Relaxed structures: Pmc21 AlGaN2(100) [wurtzite (11-20)] on P21/m TiS3(001)

3 cells of AlGaN2(100) on 5 of TiS3(001), with [001] along [100]; the film is strained by +4.3% and −2.0% in the plane and −0.7% along its normal. The learned potential PET-MAD placed the film on the substrate, for up to three pairs of terminations. DFT then relaxed up to 6 Å on each side of the interface, with the rest of the substrate held and the rest of the film rigid, and the same atoms of each slab alone.

The strained slab of Pmc21 AlGaN2(100) [wurtzite (11-20)] alone (36 Al, 36 Ga and 72 N atoms), relaxed in r2SCAN+rVV10:
144
Lattice="0 4.9879 0 -17.0142 0 0 0 0 30.24" pbc="T T F"
N -14.851 1.519 6.575
N -9.179 1.519 6.575
N -3.508 1.519 6.575
N -16.621 4.013 6.575
N -10.95 4.013 6.575
N -5.278 4.013 6.575
Al -16.481 2.251 6.782
Al -10.81 2.251 6.782
Al -5.139 2.251 6.782
Al -14.99 4.745 6.782
Al -9.319 4.745 6.782
Al -3.648 4.745 6.782
N -11.943 1.606 8.116
N -6.272 1.606 8.116
N -0.6 1.606 8.116
Ga -13.828 2.15 8.063
Ga -8.157 2.15 8.063
Ga -2.486 2.15 8.063
N -13.857 4.1 8.116
N -8.186 4.1 8.116
N -2.515 4.1 8.116
Ga -11.972 4.644 8.064
Ga -6.3 4.644 8.064
Ga -0.629 4.643 8.064
N -14.847 1.555 9.674
N -9.175 1.554 9.674
N -3.504 1.555 9.674
Al -16.667 2.159 9.698
Al -10.996 2.158 9.698
Al -5.324 2.159 9.698
N -16.626 4.048 9.675
N -10.955 4.048 9.675
N -5.283 4.048 9.675
Al -14.805 4.653 9.698
Al -9.134 4.653 9.698
Al -3.462 4.653 9.698
N -11.946 1.612 11.239
N -6.274 1.612 11.239
N -0.603 1.612 11.239
Ga -13.845 2.157 11.23
Ga -8.174 2.157 11.231
Ga -2.502 2.157 11.231
N -13.857 4.109 11.241
N -8.186 4.109 11.241
N -2.514 4.109 11.241
Ga -11.957 4.648 11.233
Ga -6.285 4.648 11.233
Ga -0.614 4.648 11.233
N -14.852 1.56 12.793
N -9.18 1.56 12.793
N -3.509 1.56 12.793
Al -16.674 2.155 12.793
Al -11.003 2.155 12.793
Al -5.332 2.155 12.793
N -16.618 4.041 12.794
N -10.947 4.041 12.794
N -5.276 4.041 12.794
Al -14.805 4.658 12.794
Al -9.133 4.658 12.794
Al -3.462 4.658 12.794
N -11.946 1.608 14.353
N -6.275 1.608 14.353
N -0.604 1.608 14.353
Ga -13.848 2.159 14.352
Ga -8.177 2.159 14.352
Ga -2.505 2.159 14.352
N -13.867 4.115 14.354
N -8.195 4.115 14.354
N -2.524 4.115 14.354
Ga -11.962 4.643 14.353
Ga -6.29 4.643 14.353
Ga -0.619 4.643 14.353
N -14.852 1.56 15.912
N -9.18 1.56 15.912
N -3.509 1.56 15.912
Al -16.674 2.155 15.912
Al -11.003 2.155 15.912
Al -5.332 2.155 15.912
N -16.618 4.041 15.913
N -10.947 4.041 15.913
N -5.276 4.041 15.913
Al -14.805 4.658 15.913
Al -9.133 4.658 15.913
Al -3.462 4.658 15.913
N -11.946 1.608 17.472
N -6.275 1.608 17.472
N -0.604 1.608 17.472
Ga -13.848 2.159 17.472
Ga -8.177 2.159 17.472
Ga -2.505 2.159 17.472
N -13.867 4.115 17.473
N -8.195 4.115 17.473
N -2.524 4.115 17.473
Ga -11.962 4.643 17.473
Ga -6.29 4.643 17.473
Ga -0.619 4.643 17.473
N -14.86 1.555 19.028
N -9.189 1.555 19.028
N -3.517 1.555 19.028
Al -16.675 2.159 19.026
Al -11.003 2.159 19.026
Al -5.332 2.159 19.026
N -16.623 4.046 19.03
N -10.952 4.046 19.03
N -5.28 4.046 19.03
Al -14.808 4.656 19.028
Al -9.137 4.656 19.028
Al -3.466 4.656 19.028
N -11.936 1.617 20.588
N -6.264 1.617 20.588
N -0.593 1.617 20.588
Ga -13.844 2.156 20.563
Ga -8.173 2.156 20.563
Ga -2.501 2.156 20.563
N -13.878 4.112 20.589
N -8.207 4.112 20.589
N -2.535 4.112 20.589
Ga -11.97 4.649 20.563
Ga -6.299 4.649 20.563
Ga -0.627 4.649 20.563
N -14.859 1.545 22.158
N -9.188 1.545 22.158
N -3.516 1.545 22.158
Al -16.656 2.156 22.183
Al -10.985 2.156 22.183
Al -5.313 2.156 22.183
N -16.627 4.038 22.159
N -10.956 4.038 22.159
N -5.284 4.038 22.159
Al -14.829 4.65 22.184
Al -9.158 4.65 22.184
Al -3.486 4.65 22.184
Ga -13.662 2.26 23.475
Ga -7.991 2.26 23.475
Ga -2.319 2.26 23.475
Ga -12.152 4.754 23.476
Ga -6.481 4.754 23.476
Ga -0.81 4.754 23.476
N -11.951 1.576 23.66
N -6.28 1.576 23.66
N -0.608 1.576 23.66
N -13.864 4.07 23.66
N -8.192 4.07 23.66
N -2.521 4.07 23.66

The interface (36 Al, 36 Ga, 72 N, 90 S and 30 Ti atoms), relaxed in r2SCAN+rVV10:
264
Lattice="0 4.9879 0 -17.0142 0 0 0 0 56" pbc="T T F"
S -16.169 1.92 6.521
S -12.767 1.92 6.521
S -9.364 1.92 6.521
S -5.961 1.92 6.521
S -2.558 1.92 6.521
S -16.159 4.876 6.517
S -12.756 4.876 6.517
S -9.353 4.876 6.517
S -5.95 4.876 6.517
S -2.547 4.876 6.517
Ti -14.462 0.905 8.017
Ti -11.059 0.905 8.017
Ti -7.656 0.905 8.017
Ti -4.253 0.905 8.017
Ti -0.851 0.905 8.017
S -14.462 3.399 8.917
S -11.059 3.399 8.917
S -7.656 3.399 8.917
S -4.253 3.399 8.917
S -0.85 3.399 8.917
S -16.163 0.9 9.781
S -12.76 0.9 9.781
S -9.357 0.9 9.781
S -5.954 0.9 9.781
S -2.551 0.9 9.781
Ti -16.163 3.394 10.677
Ti -12.761 3.394 10.677
Ti -9.358 3.394 10.677
Ti -5.955 3.394 10.677
Ti -2.552 3.394 10.677
S -14.462 2.369 12.165
S -11.059 2.369 12.165
S -7.656 2.369 12.165
S -4.253 2.369 12.165
S -0.851 2.369 12.165
S -14.462 4.398 12.193
S -11.059 4.398 12.193
S -7.656 4.398 12.193
S -4.253 4.398 12.193
S -0.851 4.398 12.193
S -16.163 1.03 15.227
S -12.761 1.03 15.227
S -9.358 1.03 15.227
S -5.955 1.03 15.227
S -2.552 1.03 15.227
S -16.163 3.06 15.254
S -12.761 3.06 15.254
S -9.358 3.06 15.254
S -5.955 3.06 15.254
S -2.552 3.06 15.254
Ti -14.462 2.034 16.743
Ti -11.059 2.034 16.743
Ti -7.656 2.034 16.743
Ti -4.253 2.034 16.743
Ti -0.851 2.034 16.743
S -14.462 4.532 17.64
S -11.059 4.532 17.64
S -7.656 4.532 17.64
S -4.253 4.532 17.64
S -0.851 4.532 17.64
S -16.163 2.034 18.516
S -12.761 2.034 18.516
S -9.358 2.034 18.516
S -5.955 2.034 18.516
S -2.552 2.034 18.516
Ti -16.163 4.531 19.413
Ti -12.761 4.531 19.413
Ti -9.358 4.531 19.413
Ti -5.955 4.531 19.413
Ti -2.552 4.531 19.413
S -14.462 0.547 20.93
S -11.059 0.547 20.93
S -7.656 0.547 20.93
S -4.253 0.547 20.93
S -0.851 0.547 20.93
S -14.462 3.506 20.902
S -11.059 3.506 20.902
S -7.656 3.506 20.902
S -4.253 3.506 20.902
S -0.851 3.506 20.902
S -16.163 2.167 23.964
S -12.761 2.167 23.964
S -9.358 2.167 23.964
S -5.955 2.167 23.964
S -2.552 2.167 23.964
S -16.163 4.196 23.991
S -12.761 4.196 23.991
S -9.358 4.196 23.991
S -5.955 4.196 23.991
S -2.552 4.196 23.991
Ti -14.462 3.171 25.48
Ti -11.059 3.171 25.48
Ti -7.656 3.171 25.48
Ti -4.253 3.171 25.48
Ti -0.851 3.171 25.48
S -14.472 0.648 26.368
S -11.052 0.704 26.366
S -7.658 0.677 26.376
S -4.258 0.662 26.364
S -0.838 0.708 26.371
S -12.764 3.166 27.244
S -2.546 3.179 27.245
S -16.163 3.169 27.257
S -9.355 3.177 27.255
S -5.959 3.17 27.252
Ti -12.765 0.655 28.122
Ti -5.959 0.652 28.146
Ti -2.545 0.713 28.126
Ti -16.162 0.673 28.164
Ti -9.353 0.712 28.154
S -14.448 1.742 29.518
S -4.275 1.748 29.511
S -11.043 4.598 29.505
S -0.868 4.589 29.524
S -11.143 1.635 29.734
S -7.62 1.711 29.653
S -7.699 4.668 29.698
S -4.171 4.709 29.693
S -0.822 1.618 29.833
S -14.472 4.71 29.803
N -15.154 1.614 32.443
N -9.429 1.602 32.448
N -17.012 4.107 32.418
N -11.318 4.097 32.441
N -5.697 4.105 32.446
N -3.806 1.609 32.462
Ga -16.891 2.271 32.513
Ga -11.171 2.264 32.534
Ga -15.27 4.763 32.516
Ga -5.526 2.29 32.609
Ga -9.594 4.771 32.605
Ga -3.959 4.767 32.566
N -12.357 1.58 33.895
N -6.691 1.575 33.948
N -1.02 1.581 33.908
Al -14.163 2.196 33.886
Al -8.483 2.189 33.921
Al -2.811 2.194 33.907
N -14.109 4.076 33.899
N -8.434 4.066 33.95
N -2.769 4.075 33.91
Al -12.313 4.686 33.891
Al -6.645 4.686 33.922
Al -0.964 4.689 33.885
N -15.1 1.661 35.489
N -9.44 1.657 35.506
N -3.757 1.66 35.503
Ga -17.004 2.202 35.487
Ga -11.345 2.2 35.493
Ga -5.658 2.202 35.522
N -11.371 4.153 35.493
N -5.686 4.153 35.507
N -0.022 4.156 35.485
Ga -15.13 4.696 35.486
Ga -9.469 4.694 35.52
Ga -3.782 4.696 35.505
N -12.354 1.597 37.044
N -1.004 1.598 37.041
Al -14.171 2.202 37.044
N -14.119 4.089 37.041
N -2.767 4.088 37.047
Al -12.306 4.698 37.046
Al -0.951 4.699 37.041
N -6.684 1.595 37.054
Al -8.499 2.201 37.052
Al -2.817 2.202 37.051
N -8.442 4.086 37.052
Al -6.629 4.698 37.053
N -15.11 1.655 38.605
N -9.438 1.655 38.605
N -3.767 1.655 38.605
Ga -17.011 2.206 38.605
Ga -11.34 2.206 38.605
Ga -5.669 2.206 38.605
N -11.359 4.162 38.606
N -5.687 4.162 38.606
N -0.016 4.162 38.606
Ga -15.125 4.69 38.605
Ga -9.454 4.69 38.605
Ga -3.782 4.69 38.605
N -12.344 1.607 40.164
N -6.672 1.607 40.164
N -1.001 1.607 40.164
Al -14.166 2.202 40.165
Al -8.495 2.202 40.165
Al -2.824 2.202 40.165
N -14.11 4.088 40.165
N -8.439 4.088 40.165
N -2.768 4.088 40.165
Al -12.297 4.705 40.165
Al -6.625 4.705 40.165
Al -0.954 4.705 40.165
N -15.11 1.655 41.724
N -9.438 1.655 41.724
N -3.767 1.655 41.724
Ga -17.011 2.206 41.724
Ga -11.34 2.206 41.724
Ga -5.669 2.206 41.724
N -11.359 4.162 41.725
N -5.687 4.162 41.725
N -0.016 4.162 41.725
Ga -15.125 4.69 41.725
Ga -9.454 4.69 41.725
Ga -3.782 4.69 41.725
N -12.344 1.607 43.284
N -6.672 1.607 43.284
N -1.001 1.607 43.284
Al -14.166 2.202 43.284
Al -8.495 2.202 43.284
Al -2.824 2.202 43.284
N -14.11 4.088 43.285
N -8.439 4.088 43.285
N -2.768 4.088 43.285
Al -12.297 4.705 43.285
Al -6.625 4.705 43.285
Al -0.954 4.705 43.285
N -15.108 1.659 44.839
N -9.437 1.659 44.839
N -3.765 1.659 44.839
Ga -17.007 2.202 44.842
Ga -11.336 2.202 44.842
Ga -5.664 2.202 44.842
N -11.351 4.156 44.839
N -5.68 4.156 44.839
N -0.008 4.156 44.839
Ga -15.123 4.693 44.841
Ga -9.452 4.693 44.841
Ga -3.78 4.693 44.841
N -12.337 1.606 46.402
N -6.666 1.606 46.402
N -0.995 1.606 46.402
Al -14.159 2.208 46.375
Al -8.488 2.208 46.375
Al -2.816 2.208 46.375
N -14.122 4.099 46.402
N -8.45 4.099 46.402
N -2.779 4.099 46.402
Al -12.299 4.703 46.376
Al -6.628 4.703 46.376
Al -0.956 4.703 46.376
N -15.109 1.653 47.961
N -9.438 1.653 47.961
N -3.766 1.653 47.961
Ga -16.993 2.197 48.013
Ga -11.321 2.197 48.013
Ga -5.65 2.197 48.013
N -11.351 4.147 47.962
N -5.68 4.147 47.962
N -0.008 4.147 47.962
Ga -15.139 4.691 48.011
Ga -9.468 4.691 48.011
Ga -3.796 4.691 48.011
Al -13.973 2.301 49.282
Al -8.302 2.301 49.282
Al -2.63 2.301 49.282
Al -12.488 4.795 49.284
Al -6.817 4.795 49.284
Al -1.145 4.795 49.284
N -12.346 1.567 49.497
N -6.675 1.567 49.497
N -1.003 1.567 49.497
N -14.115 4.061 49.495
N -8.444 4.061 49.495
N -2.772 4.061 49.495

The strained slab of Pmc21 AlGaN2(100) [wurtzite (11-20)] alone (36 Al, 36 Ga and 72 N atoms), relaxed in r2SCAN+rVV10:
144
Lattice="0 4.9879 0 -17.0142 0 0 0 0 30.24" pbc="T T F"
N -15.122 1.623 6.582
N -9.45 1.622 6.582
N -3.779 1.622 6.582
N -11.344 4.116 6.582
N -5.672 4.116 6.582
N -0.001 4.116 6.582
Ga -16.837 2.302 6.749
Ga -11.166 2.302 6.749
Ga -5.494 2.302 6.749
Ga -15.3 4.796 6.749
Ga -9.628 4.796 6.749
Ga -3.957 4.796 6.749
N -12.355 1.588 8.084
N -6.684 1.588 8.084
N -1.013 1.588 8.083
Al -14.153 2.201 8.053
Al -8.482 2.201 8.053
Al -2.811 2.201 8.053
N -14.11 4.082 8.084
N -8.439 4.082 8.084
N -2.767 4.082 8.084
Al -12.312 4.695 8.053
Al -6.641 4.695 8.053
Al -0.969 4.695 8.053
N -15.101 1.666 9.658
N -9.43 1.666 9.657
N -3.758 1.666 9.658
Ga -17.007 2.207 9.669
Ga -11.336 2.207 9.669
Ga -5.664 2.207 9.669
N -11.365 4.16 9.658
N -5.694 4.161 9.658
N -0.022 4.16 9.658
Ga -15.13 4.701 9.669
Ga -9.459 4.7 9.669
Ga -3.788 4.7 9.669
N -12.352 1.601 11.213
N -6.681 1.601 11.213
N -1.01 1.601 11.213
Al -14.167 2.206 11.21
Al -8.496 2.206 11.21
Al -2.824 2.206 11.21
N -14.114 4.093 11.213
N -8.442 4.092 11.213
N -2.771 4.092 11.213
Al -12.3 4.703 11.209
Al -6.628 4.703 11.209
Al -0.957 4.703 11.209
N -15.109 1.658 12.768
N -9.438 1.658 12.768
N -3.767 1.658 12.768
Ga -17.011 2.209 12.768
Ga -11.34 2.209 12.768
Ga -5.668 2.209 12.768
N -11.359 4.165 12.769
N -5.687 4.165 12.769
N -0.016 4.165 12.769
Ga -15.125 4.693 12.769
Ga -9.453 4.693 12.769
Ga -3.782 4.693 12.769
N -12.343 1.61 14.328
N -6.672 1.61 14.328
N -1.001 1.61 14.328
Al -14.166 2.205 14.328
Al -8.495 2.205 14.328
Al -2.823 2.205 14.328
N -14.11 4.091 14.329
N -8.439 4.091 14.329
N -2.767 4.091 14.329
Al -12.297 4.708 14.329
Al -6.625 4.708 14.329
Al -0.954 4.708 14.329
N -15.109 1.658 15.888
N -9.438 1.658 15.888
N -3.767 1.658 15.888
Ga -17.011 2.209 15.887
Ga -11.34 2.209 15.887
Ga -5.668 2.209 15.887
N -11.359 4.165 15.889
N -5.687 4.165 15.889
N -0.016 4.165 15.889
Ga -15.125 4.693 15.888
Ga -9.453 4.693 15.888
Ga -3.782 4.693 15.888
N -12.343 1.61 17.447
N -6.672 1.61 17.447
N -1.001 1.61 17.447
Al -14.166 2.205 17.447
Al -8.495 2.205 17.447
Al -2.823 2.205 17.447
N -14.11 4.091 17.448
N -8.439 4.091 17.448
N -2.767 4.091 17.448
Al -12.297 4.708 17.448
Al -6.625 4.708 17.448
Al -0.954 4.708 17.448
N -15.108 1.662 19.003
N -9.437 1.662 19.003
N -3.765 1.662 19.003
Ga -17.007 2.205 19.005
Ga -11.335 2.205 19.005
Ga -5.664 2.205 19.005
N -11.351 4.159 19.002
N -5.68 4.159 19.002
N -0.008 4.159 19.002
Ga -15.123 4.696 19.004
Ga -9.452 4.696 19.004
Ga -3.78 4.696 19.004
Al -14.159 2.211 20.538
Al -8.487 2.211 20.538
Al -2.816 2.211 20.538
Al -12.299 4.706 20.539
Al -6.627 4.706 20.539
Al -0.956 4.706 20.539
N -12.337 1.609 20.565
N -6.666 1.609 20.565
N -0.994 1.609 20.565
N -14.121 4.102 20.565
N -8.45 4.102 20.565
N -2.779 4.102 20.565
N -15.109 1.656 22.124
N -9.438 1.656 22.124
N -3.766 1.656 22.124
N -11.351 4.15 22.126
N -5.68 4.15 22.126
N -0.008 4.15 22.126
Ga -16.992 2.2 22.177
Ga -11.321 2.2 22.177
Ga -5.65 2.2 22.177
Ga -15.139 4.694 22.174
Ga -9.468 4.694 22.174
Ga -3.796 4.694 22.174
Al -13.973 2.304 23.446
Al -8.302 2.304 23.446
Al -2.63 2.304 23.446
Al -12.488 4.798 23.447
Al -6.816 4.798 23.447
Al -1.145 4.798 23.447
N -12.346 1.57 23.661
N -6.674 1.57 23.661
N -1.003 1.57 23.661
N -14.115 4.064 23.658
N -8.443 4.064 23.658
N -2.772 4.064 23.658
